Relaxed structures from a DFT study of interstitial H near the interface of monoclinic HfO2(001) on amorphous SiO2

They can include metastable forms and reference structures, such as a clean host or a free molecule. Learned potentials proposed many of the starting structures, and made any amorphous part.

A periodic cell (HHf50O178Si39, charge +2, net moment 1 μB), relaxed in r2SCAN:
268
Lattice="11.4649 0 0 0.1224 11.5557 0 0 0 26.6217" pbc="T T T"
O 10.434 1.822 0.036
H 2.419 3.357 0.039
O 0.621 4.055 0.001
O 2.913 8.666 0.075
O 7.944 8.861 0.133
O 1.229 6.732 0.229
O 3.458 11.438 0.176
O 7.33 0.391 0.502
O 2.737 2.525 0.462
O 0.584 9.293 0.469
O 9.66 5.177 0.555
Hf 5.622 11.291 0.648
O 5.529 6.816 0.764
Hf 3.575 6.782 0.928
Hf 9.998 8.983 0.975
Hf 7.716 4.508 1.061
Hf 0.624 2.145 1.232
Hf 9.041 0.752 1.326
Hf 4.635 3.17 1.597
Hf 0.154 5.563 1.59
Hf 2.381 10.082 1.559
O 8.276 2.764 1.702
O 3.552 4.886 1.731
Hf 6.84 7.933 1.664
O 1.203 0.329 1.802
O 5.823 9.662 1.833
O 10.636 7.32 1.988
O 5.377 1.394 2.278
O 7.762 6.066 2.382
O 10.071 10.674 2.372
O 0.892 3.712 2.524
O 3.271 8.308 2.543
O 6.218 4.017 2.647
O 10.715 1.707 2.705
O 8.6 8.611 2.71
O 3.84 10.902 2.788
O 1.636 6.238 2.857
O 8.062 0.549 3.192
O 10.364 5.108 3.246
O 1.212 9.716 3.24
O 3.506 2.828 3.257
O 5.902 7.549 3.46
Hf 7.14 2.294 3.648
Hf 9.505 6.941 3.72
Hf 0.296 11.539 3.671
Hf 2.549 4.628 3.761
Hf 4.825 9.306 3.754
Hf 3.938 0.977 4.073
Hf 1.751 7.923 4.143
Hf 8.642 10.282 4.082
Hf 10.836 3.338 4.163
Hf 6.299 5.667 4.171
O 1.909 0.744 4.412
O 4.302 5.36 4.44
O 6.634 10.009 4.421
O 8.825 3.015 4.457
O 11.217 7.544 4.562
O 5.855 1.317 4.969
O 10.525 10.534 5.024
O 1.288 3.619 5.104
O 8.207 5.913 5.078
O 3.64 8.236 5.144
O 11.132 1.451 5.314
O 6.575 3.775 5.301
O 4.37 10.715 5.339
O 2.057 6.059 5.417
O 8.939 8.381 5.358
O 3.577 2.005 5.901
O 10.473 4.353 5.95
O 1.35 8.964 5.907
O 8.261 11.304 5.873
O 5.944 6.575 6.014
Hf 1.565 1.712 6.312
Hf 8.453 4.044 6.343
Hf 6.274 10.94 6.301
Hf 3.916 6.34 6.394
Hf 10.832 8.606 6.36
Hf 9.881 0.403 6.72
Hf 5.301 2.737 6.709
Hf 0.75 5.046 6.82
Hf 7.691 7.336 6.791
Hf 3.093 9.636 6.766
O 2.13 11.429 7.039
O 8.947 2.223 7.1
O 4.357 4.517 7.118
O 6.709 9.115 7.081
O 11.31 6.845 7.231
O 6.194 1.031 7.621
O 10.868 10.262 7.634
O 1.641 3.326 7.709
O 8.562 5.633 7.739
O 3.996 7.934 7.756
O 0.081 1.27 7.939
O 4.771 10.499 7.927
O 6.992 3.614 7.956
O 2.437 5.893 8.041
O 9.337 8.177 8.025
O 8.798 0.064 8.498
O 4.277 2.422 8.524
O 1.995 9.281 8.505
O 11.146 4.695 8.618
O 6.656 7.023 8.658
Hf 7.897 1.866 8.903
Hf 1.078 11.101 8.896
Hf 3.319 4.196 8.995
Hf 5.658 8.798 8.958
Hf 10.22 6.507 9.09
Hf 4.686 0.587 9.293
Hf 0.152 2.879 9.391
Hf 7.088 5.198 9.442
Hf 9.371 9.816 9.377
Hf 2.487 7.539 9.482
O 2.693 0.25 9.662
O 7.381 9.523 9.723
O 9.623 2.43 9.845
O 5.085 4.882 9.855
O 0.521 7.077 9.931
O 6.582 0.837 10.238
O 11.256 10.119 10.204
O 2.023 3.171 10.305
O 8.963 5.357 10.37
O 4.433 7.729 10.384
O 0.451 0.985 10.549
O 7.32 3.287 10.518
O 5.128 10.229 10.515
O 2.83 5.6 10.651
O 9.681 7.912 10.725
O 4.309 1.616 11.065
O 2.112 8.821 11.113
O 8.969 10.946 11.135
O 11.248 3.851 11.258
Hf 2.305 1.212 11.55
O 6.716 6.105 11.506
Hf 9.207 3.617 11.592
Hf 7.052 10.462 11.614
Hf 4.706 5.907 11.655
Hf 0.108 8.231 11.733
Hf 6.121 2.191 11.801
Hf 3.859 9.46 11.917
Hf 10.756 11.524 11.857
Hf 1.549 4.586 12.062
O 3.023 11.136 12.338
Hf 8.391 7.03 12.42
O 7.506 8.759 12.374
O 5.007 3.858 12.498
O 1.461 6.87 12.603
O 11.009 9.818 12.719
O 9.641 1.654 12.782
O 7.214 0.666 12.872
O 2.547 2.89 12.863
O 7.61 3.066 13.036
O 4.02 7.685 12.992
O 0.717 0.668 13.149
O 9.334 4.942 13.078
O 5.453 10.516 13.096
O 10.468 7.065 13.183
O 3.28 5.381 13.298
O 4.791 1.604 13.612
Si 8.257 1.702 13.647
Si 4.001 3.111 13.576
Si 2.723 6.883 13.617
O 0.451 4.766 13.662
Si 10.565 5.573 13.951
Si 5.053 0.057 14.265
O 1.635 9.858 14.282
O 8.048 6.938 14.385
Si 0.877 11.329 14.494
O 3.895 3.521 15.092
O 2.334 7.437 15.086
O 3.95 11.064 15.118
O 10.826 11.064 15.055
O 8.232 1.681 15.267
O 6.176 0.255 15.395
O 10.371 5.374 15.544
O 9.006 9.136 15.47
Si 1.641 8.834 15.558
O 1.562 0.458 15.741
Si 8.25 7.717 15.775
O 11.554 8.672 15.957
Si 10.373 9.802 15.985
Si 6.922 1.403 16.242
O 6.04 2.766 16.408
O 6.816 7.995 16.44
Si 2.935 11.164 16.358
Si 4.65 3.609 16.511
O 2.463 9.637 16.716
O 4.84 5.187 16.794
O 9.07 6.957 16.981
Si 10.268 5.874 17.08
O 0.209 6.543 17.529
O 10.199 10.332 17.483
O 3.46 0.359 17.625
O 3.618 3.002 17.584
O 7.227 0.827 17.72
O 4.619 7.749 17.673
Si 6.108 8.404 17.815
Si 4.265 6.184 17.944
O 6.263 9.996 17.967
O 2.686 6.009 18.128
O 10.016 4.728 18.245
Si 3.145 1.732 18.446
Si 1.248 6.361 18.748
O 1.565 1.756 18.75
Si 7.051 11.161 18.773
Si 10.078 10.6 19.056
O 6.718 7.769 19.195
O 5.048 5.723 19.289
O 10.799 0.371 19.412
O 8.492 10.733 19.395
O 1.341 7.711 19.614
Si 10.752 4.392 19.685
O 0.713 5.16 19.692
O 4.025 1.781 19.793
Si 0.411 1.481 19.857
O 10.747 9.38 19.897
O 11.018 2.836 19.989
O 6.052 11.536 19.988
Si 6.225 6.505 20.063
O 7.477 5.545 20.348
Si 0.72 8.905 20.476
O 1.807 10.116 20.468
Si 4.823 0.818 20.808
O 9.879 4.898 20.965
O 1.177 1 21.231
Si 8.395 4.992 21.548
O 5.574 6.889 21.519
Si 2.179 11.226 21.6
O 3.789 11.502 21.574
O 5.711 1.691 21.852
O 7.809 3.528 22.008
O 5.305 4.249 22.004
O 0.526 8.448 22.034
Si 6.314 3.052 22.432
Si 5.072 5.755 22.544
O 8.317 6.043 22.822
O 3.555 5.901 23.03
O 1.671 10.584 23.037
Si 0.737 9.28 23.396
O 5.946 5.846 23.927
O 10.768 9.698 24.019
O 6.377 2.847 24.071
Si 7.392 6.511 24.067
O 10.247 0.623 24.304
O 3.074 1.3 24.276
O 1.674 4.793 24.304
O 7.227 8.087 24.314
O 11.31 2.944 24.364
Si 3.196 5.257 24.468
O 8.28 10.414 24.497
O 1.361 8.34 24.573
O 4.044 3.888 24.823
O 10.635 5.415 24.76
Si 9.825 10.728 24.796
Si 0.337 4.339 25.013
Si 11.167 1.58 25.175
Si 5.366 3.094 25.27
Si 7.303 9.386 25.287
O 8.06 5.872 25.457
O 3.48 6.23 25.678
O 5.925 10.111 25.688
O 1.193 1.158 25.798
Si 9.655 6.12 25.815
Si 2.976 1.189 25.899
O 4.761 1.724 26.03
O 10.074 7.63 26.033
Si 1.417 8.204 26.17
O 9.925 10.762 26.433
O 6.059 3.799 26.601

A periodic cell (HHf50O178Si39, charge +2, net moment 1 μB), relaxed in r2SCAN:
268
Lattice="11.4649 0 0 0.1224 11.5557 0 0 0 26.6217" pbc="T T T"
O 10.622 1.738 0.066
O 2.534 2.266 0.128
O 0.474 4.104 0.07
O 2.865 8.638 0.099
O 7.917 8.793 0.1
O 3.435 11.291 0.076
O 1.192 6.73 0.191
O 6.192 4.18 0.274
O 9.636 5.309 0.547
O 0.569 9.311 0.507
O 7.423 0.254 0.644
Hf 5.65 11.371 0.735
O 5.398 6.978 0.848
Hf 9.978 9.006 0.949
Hf 3.48 6.779 1.005
Hf 7.804 4.493 1.231
Hf 0.773 2.261 1.25
Hf 9.13 0.766 1.368
Hf 4.86 3.235 1.45
Hf 0.124 5.606 1.585
Hf 2.399 10.095 1.553
O 3.591 4.832 1.689
Hf 6.819 7.954 1.679
O 1.226 0.344 1.77
O 8.337 2.68 1.778
O 5.875 9.701 1.903
O 10.64 7.365 2.002
O 5.509 1.446 2.395
O 10.144 10.678 2.374
O 7.752 6.144 2.476
O 0.902 3.795 2.553
O 3.299 8.36 2.575
O 10.803 1.746 2.74
O 8.614 8.662 2.714
O 3.897 10.971 2.74
O 6.31 3.999 2.813
O 1.737 6.278 2.786
O 3.496 2.806 3.16
O 10.335 5.126 3.24
O 8.175 0.551 3.276
O 1.261 9.741 3.284
O 5.922 7.583 3.535
Hf 0.212 0.005 3.65
Hf 7.17 2.26 3.695
Hf 2.619 4.594 3.687
Hf 9.499 6.977 3.715
Hf 4.854 9.341 3.754
Hf 3.98 1.042 4.025
Hf 1.783 7.931 4.143
Hf 8.678 10.29 4.09
Hf 10.858 3.353 4.16
Hf 6.333 5.685 4.186
O 1.946 0.765 4.41
O 4.329 5.369 4.446
O 8.862 3.042 4.503
O 6.663 10.046 4.452
O 11.241 7.557 4.564
O 5.878 1.307 5.041
O 10.561 10.544 5.043
O 1.319 3.625 5.095
O 8.234 5.928 5.126
O 3.66 8.238 5.166
O 11.159 1.464 5.333
O 4.373 10.714 5.349
O 6.608 3.775 5.381
O 2.067 6.064 5.404
O 8.954 8.384 5.368
O 3.603 2.048 5.888
O 8.291 11.289 5.927
O 10.504 4.372 5.971
O 1.38 8.946 5.958
O 5.961 6.563 6.063
Hf 1.601 1.724 6.28
Hf 10.855 8.613 6.345
Hf 6.292 10.954 6.298
Hf 8.482 4.054 6.353
Hf 3.933 6.346 6.367
Hf 9.912 0.414 6.707
Hf 5.333 2.738 6.71
Hf 0.776 5.053 6.785
Hf 7.708 7.341 6.79
Hf 3.126 9.646 6.759
O 2.139 11.427 7.045
O 8.974 2.233 7.127
O 4.361 4.517 7.127
O 6.702 9.105 7.09
O 11.322 6.847 7.237
O 6.22 1.038 7.66
O 1.66 3.343 7.707
O 10.896 10.27 7.654
O 8.578 5.646 7.778
O 4.006 7.932 7.773
O 0.105 1.288 7.946
O 4.786 10.509 7.941
O 7.016 3.622 7.994
O 2.447 5.905 8.041
O 9.355 8.193 8.018
O 8.844 0.088 8.518
O 4.291 2.419 8.54
O 11.171 4.704 8.644
O 2.05 9.299 8.595
O 6.674 7.033 8.699
Hf 7.919 1.871 8.905
Hf 5.673 8.797 8.945
Hf 1.087 11.115 8.88
Hf 3.331 4.181 8.958
Hf 10.234 6.513 9.071
Hf 4.712 0.589 9.288
Hf 9.386 9.831 9.347
Hf 0.161 2.878 9.369
Hf 7.105 5.197 9.438
Hf 2.487 7.499 9.438
O 2.711 0.258 9.654
O 7.396 9.568 9.696
O 9.642 2.439 9.877
O 5.08 4.894 9.863
O 0.515 7.118 9.937
O 11.28 10.101 10.23
O 6.596 0.844 10.257
O 2.046 3.13 10.293
O 8.972 5.382 10.408
O 4.404 7.73 10.42
O 0.464 0.975 10.536
O 7.334 3.296 10.536
O 5.155 10.222 10.522
O 2.794 5.581 10.645
O 9.641 7.947 10.703
O 4.325 1.587 11.094
O 8.98 10.973 11.119
O 2.101 8.765 11.2
O 11.283 3.803 11.3
Hf 2.321 1.168 11.527
O 6.706 6.092 11.528
Hf 9.224 3.637 11.603
Hf 4.71 5.907 11.642
Hf 7.081 10.491 11.585
Hf 11.477 8.35 11.699
Hf 6.136 2.207 11.799
Hf 10.618 0.038 11.85
Hf 1.613 4.498 11.991
Hf 3.968 9.446 11.959
O 7.472 8.76 12.335
O 2.998 11.057 12.293
Hf 8.376 7.043 12.377
O 4.974 3.843 12.509
O 1.537 7.221 12.601
O 10.944 9.9 12.745
O 9.643 1.677 12.819
O 7.217 0.691 12.881
O 2.537 2.848 12.868
O 7.615 3.099 13.048
O 0.724 0.668 13.141
O 9.421 4.951 13.086
O 10.453 7.155 13.147
O 4.116 7.703 13.072
O 5.468 10.511 13.097
O 3.225 5.444 13.232
O 4.775 1.567 13.637
Si 3.997 3.053 13.576
O 0.591 5.088 13.559
Si 8.247 1.732 13.668
Si 2.778 6.949 13.65
Si 10.61 5.682 13.922
Si 5.054 0.029 14.286
O 8.063 6.932 14.344
O 1.603 9.85 14.286
Si 0.854 11.322 14.485
O 3.86 3.539 15.06
O 2.334 7.436 15.123
O 3.951 10.992 15.108
O 10.815 11.073 15.084
O 8.203 1.708 15.285
O 6.175 0.238 15.406
O 10.468 5.414 15.51
O 8.96 9.138 15.48
Si 1.599 8.828 15.563
O 1.574 0.468 15.7
Si 8.227 7.695 15.749
O 11.507 8.649 15.927
Si 10.339 9.795 15.985
Si 6.894 1.405 16.255
Si 2.917 11.147 16.335
O 5.981 2.749 16.406
O 6.778 7.897 16.407
Si 4.598 3.61 16.493
O 2.404 9.643 16.724
O 4.783 5.189 16.758
O 9.054 6.923 16.937
Si 10.277 5.877 17.059
O 3.538 3.007 17.538
O 10.182 10.311 17.487
O 3.455 0.358 17.579
O 0.174 6.588 17.561
O 4.575 7.74 17.64
O 7.205 0.82 17.723
Si 6.082 8.356 17.778
Si 4.208 6.177 17.916
O 6.306 9.945 17.866
O 2.633 5.996 18.116
O 10.012 4.716 18.204
Si 3.098 1.722 18.398
O 1.52 1.716 18.706
Si 7.031 11.11 18.728
Si 1.214 6.37 18.772
Si 10.053 10.582 19.061
O 4.989 5.695 19.248
O 6.655 7.739 19.183
O 10.753 0.365 19.417
O 8.462 10.704 19.384
O 1.351 7.715 19.635
O 3.999 1.771 19.725
Si 10.701 4.39 19.674
O 0.651 5.182 19.714
Si 0.377 1.473 19.836
O 10.734 9.366 19.894
O 5.958 11.418 19.893
O 10.998 2.836 19.961
Si 6.146 6.475 20.05
O 7.385 5.5 20.342
O 1.79 10.137 20.428
Si 0.714 8.915 20.48
Si 4.808 0.788 20.713
O 9.786 4.862 20.936
O 1.162 1.012 21.204
O 5.453 6.849 21.49
O 3.777 11.535 21.543
O 5.793 1.675 21.638
Si 8.322 5.023 21.566
Si 2.172 11.238 21.564
O 5.186 4.202 21.901
O 0.528 8.476 22.037
O 7.715 3.601 22.145
Si 6.209 3.034 22.363
Si 5.018 5.689 22.521
O 8.264 6.164 22.749
O 1.708 10.593 23
O 3.514 5.764 23.072
Si 0.725 9.335 23.391
O 5.943 5.752 23.853
O 10.756 9.821 23.942
O 5.963 2.687 23.954
Si 7.324 6.559 24.025
O 9.997 0.709 24.317
O 6.998 8.115 24.285
O 11.425 2.871 24.43
O 1.592 4.86 24.4
O 3.592 1.285 24.516
Si 3.106 5.305 24.548
O 8.222 10.344 24.47
O 1.32 8.404 24.583
O 10.545 5.35 24.733
Si 9.739 10.745 24.766
Si 4.777 2.329 24.932
Si 11.144 1.461 25.132
O 3.793 3.754 25.113
Si 0.26 4.318 25.077
O 1.09 0.639 25.342
Si 7.217 9.373 25.299
O 8.064 6.018 25.376
O 3.521 6.254 25.704
Si 2.64 0.893 25.797
H 3.083 3.374 25.751
Si 9.633 6.185 25.769
O 5.911 10.187 25.755
O 10.145 7.678 25.981
Si 1.367 8.226 26.181
O 5.166 1.846 26.426
O 9.913 10.742 26.393

A periodic cell (HHf50O178Si39, charge -1), relaxed in r2SCAN:
268
Lattice="11.4649 0 0 0.1224 11.5557 0 0 0 26.6217" pbc="T T T"
O 10.5 1.829 0.031
O 3.034 8.758 0.047
O 3.491 11.339 0.126
O 7.918 8.952 0.157
O 6.004 4.158 0.255
O 1.513 6.835 0.401
O 7.459 0.296 0.549
O 2.747 2.293 0.475
O 0.641 9.296 0.462
Hf 5.693 11.413 0.628
O 9.555 5.115 0.652
O 5.58 7.011 0.685
Hf 3.645 6.801 0.912
Hf 10.009 8.99 0.886
Hf 0.76 2.244 1.193
Hf 7.646 4.522 1.174
Hf 9.116 0.815 1.363
Hf 4.656 3.184 1.372
Hf 0.127 5.586 1.484
Hf 2.422 10.113 1.554
Hf 6.846 8.025 1.685
O 1.191 0.321 1.772
O 8.227 2.7 1.767
O 3.592 4.942 1.757
O 10.615 7.339 1.931
O 5.817 9.75 1.868
O 5.437 1.441 2.338
O 10.116 10.71 2.366
O 0.907 3.754 2.513
O 7.724 6.163 2.469
O 3.277 8.339 2.55
O 10.778 1.757 2.707
O 8.636 8.668 2.713
O 6.238 4.032 2.803
O 3.82 10.959 2.822
O 1.593 6.246 2.91
O 8.112 0.56 3.244
O 3.501 2.853 3.216
O 10.359 5.137 3.255
O 1.229 9.735 3.258
O 5.856 7.581 3.473
Hf 0.194 0.004 3.619
Hf 7.128 2.307 3.635
Hf 2.588 4.641 3.691
Hf 9.501 6.952 3.673
Hf 4.822 9.353 3.741
Hf 3.957 1.067 4.015
Hf 10.847 3.372 4.116
Hf 1.755 7.925 4.105
Hf 8.669 10.308 4.056
Hf 6.306 5.691 4.152
O 1.918 0.789 4.407
O 6.649 10.026 4.439
O 8.837 3.048 4.478
O 4.304 5.397 4.479
O 11.206 7.592 4.543
O 5.852 1.325 5.015
O 10.536 10.55 5.027
O 1.29 3.64 5.094
O 8.215 5.931 5.107
O 3.636 8.251 5.152
O 11.131 1.468 5.321
O 6.585 3.791 5.372
O 2.055 6.083 5.448
O 8.933 8.39 5.372
O 4.372 10.723 5.358
O 3.581 2.054 5.9
O 1.353 8.971 5.921
O 8.273 11.312 5.899
O 10.487 4.371 5.961
O 5.952 6.606 6.041
Hf 1.573 1.739 6.264
Hf 8.471 4.058 6.32
Hf 10.839 8.623 6.323
Hf 6.279 10.963 6.275
Hf 3.923 6.358 6.369
Hf 9.894 0.418 6.682
Hf 5.311 2.75 6.694
Hf 3.097 9.652 6.728
Hf 0.761 5.06 6.775
Hf 7.699 7.348 6.767
O 2.129 11.449 7.037
O 8.957 2.235 7.117
O 4.363 4.535 7.141
O 6.715 9.131 7.099
O 11.297 6.853 7.223
O 6.205 1.052 7.643
O 10.871 10.283 7.632
O 1.648 3.354 7.71
O 8.57 5.654 7.763
O 3.998 7.961 7.765
O 0.089 1.295 7.943
O 4.778 10.522 7.933
O 7.01 3.63 7.986
O 9.345 8.196 8.039
O 2.441 5.919 8.054
O 8.81 0.079 8.507
O 4.276 2.43 8.538
O 2.001 9.301 8.509
O 11.149 4.708 8.628
O 6.657 7.032 8.681
Hf 7.906 1.875 8.886
Hf 5.663 8.808 8.93
Hf 1.081 11.115 8.863
Hf 3.317 4.208 8.968
Hf 10.226 6.515 9.06
Hf 4.701 0.596 9.271
Hf 9.375 9.839 9.341
Hf 0.159 2.893 9.363
Hf 7.1 5.205 9.416
Hf 2.49 7.555 9.443
O 2.702 0.248 9.668
O 7.392 9.523 9.733
O 9.632 2.438 9.863
O 5.095 4.893 9.86
O 0.523 7.109 9.915
O 6.588 0.833 10.242
O 11.252 10.123 10.196
O 2.021 3.167 10.306
O 8.958 5.373 10.397
O 4.423 7.73 10.392
O 0.457 0.988 10.544
O 7.325 3.29 10.528
O 5.134 10.226 10.511
O 2.825 5.593 10.64
O 9.685 7.902 10.748
O 4.317 1.608 11.075
O 2.103 8.841 11.112
O 8.965 10.956 11.133
O 11.251 3.866 11.262
Hf 2.314 1.203 11.524
O 6.716 6.122 11.538
Hf 9.212 3.629 11.579
Hf 4.712 5.918 11.622
Hf 7.059 10.45 11.597
Hf 0.111 8.243 11.71
Hf 6.131 2.188 11.782
Hf 10.751 11.528 11.825
Hf 3.847 9.463 11.894
Hf 1.556 4.581 12.031
Hf 8.418 7.03 12.39
O 7.539 8.762 12.395
O 3.025 11.142 12.363
O 5.009 3.844 12.485
O 1.463 6.87 12.568
O 11.003 9.83 12.712
O 9.641 1.646 12.793
O 7.206 0.662 12.874
O 2.541 2.881 12.854
O 7.608 3.068 13.042
O 4.003 7.721 13.012
O 9.358 4.928 13.099
O 5.459 10.496 13.084
O 0.693 0.651 13.15
O 10.493 7.063 13.194
O 3.294 5.391 13.271
Si 4.002 3.094 13.545
O 4.777 1.585 13.622
Si 8.25 1.699 13.637
Si 2.715 6.88 13.588
O 0.486 4.774 13.669
Si 10.593 5.569 13.953
Si 5.034 0.032 14.241
O 1.596 9.809 14.27
O 8.104 6.934 14.388
Si 0.836 11.281 14.465
O 3.907 3.536 15.054
O 2.29 7.386 15.072
O 3.937 11.007 15.091
O 10.796 11.028 15.068
O 8.205 1.667 15.263
O 6.146 0.222 15.389
Si 1.598 8.78 15.538
O 10.408 5.354 15.558
O 8.947 9.146 15.584
O 1.536 0.401 15.715
Si 8.261 7.67 15.796
O 11.512 8.631 15.953
Si 10.355 9.784 16.022
Si 6.899 1.365 16.228
Si 2.907 11.1 16.314
O 6 2.713 16.433
Si 4.613 3.568 16.492
O 6.806 7.816 16.466
O 2.435 9.578 16.691
O 4.81 5.133 16.822
O 9.113 6.937 17.001
Si 10.305 5.851 17.095
O 3.524 2.943 17.499
O 0.248 6.515 17.546
O 10.277 10.335 17.524
O 3.422 0.294 17.583
O 7.232 0.769 17.694
O 4.611 7.692 17.705
Si 6.12 8.307 17.826
O 6.339 9.899 17.875
Si 4.268 6.125 17.99
O 2.694 5.948 18.21
O 10.037 4.725 18.28
Si 3.089 1.672 18.38
O 1.517 1.689 18.719
Si 7.055 11.08 18.72
Si 1.256 6.36 18.795
Si 10.091 10.588 19.096
O 6.703 7.725 19.237
O 5.085 5.656 19.301
O 8.489 10.683 19.381
O 10.75 0.386 19.486
O 1.372 7.746 19.598
O 4.004 1.735 19.693
Si 10.735 4.407 19.749
O 0.677 5.214 19.775
Si 0.405 1.474 19.885
O 10.779 9.386 19.944
O 5.975 11.396 19.876
O 11.055 2.852 20.013
Si 6.216 6.462 20.128
O 7.475 5.52 20.426
Si 0.77 8.922 20.502
O 1.846 10.146 20.458
Si 4.848 0.8 20.697
O 9.845 4.862 21.023
O 1.209 1.007 21.236
O 5.858 1.735 21.523
O 5.514 6.862 21.541
O 3.709 0 21.564
Si 2.228 11.24 21.61
Si 8.381 5.021 21.675
O 5.26 4.234 21.965
O 0.623 8.451 22.048
O 7.773 3.579 22.185
Si 6.254 3.028 22.389
Si 5.067 5.719 22.606
O 8.33 6.135 22.862
O 1.768 10.578 23.037
O 3.545 5.846 23.067
Si 0.806 9.289 23.425
O 6.007 2.527 23.914
O 6.006 5.779 23.921
O 10.831 9.77 23.945
Si 7.415 6.517 24.179
O 10.163 0.666 24.27
O 11.493 2.866 24.33
O 1.569 4.995 24.375
O 7.122 8.095 24.357
Si 3.151 5.24 24.529
O 8.313 10.359 24.451
O 3.505 1.379 24.561
O 1.401 8.347 24.602
O 10.392 5.165 24.668
O 3.942 3.85 24.842
Si 9.837 10.734 24.764
Si 4.73 2.446 24.881
Si 0.268 4.326 25.007
Si 11.157 1.544 25.158
Si 7.288 9.41 25.297
O 8.107 5.941 25.531
O 1.136 0.913 25.671
O 3.575 6.253 25.657
O 5.953 10.229 25.652
Si 9.779 6.082 25.909
O 9.948 7.723 25.931
Si 2.756 1.057 25.969
Si 1.551 8.245 26.209
O 5.16 1.834 26.341
H 11.254 6.139 26.387
O 10.005 10.763 26.379
O 0.56 4.019 26.606
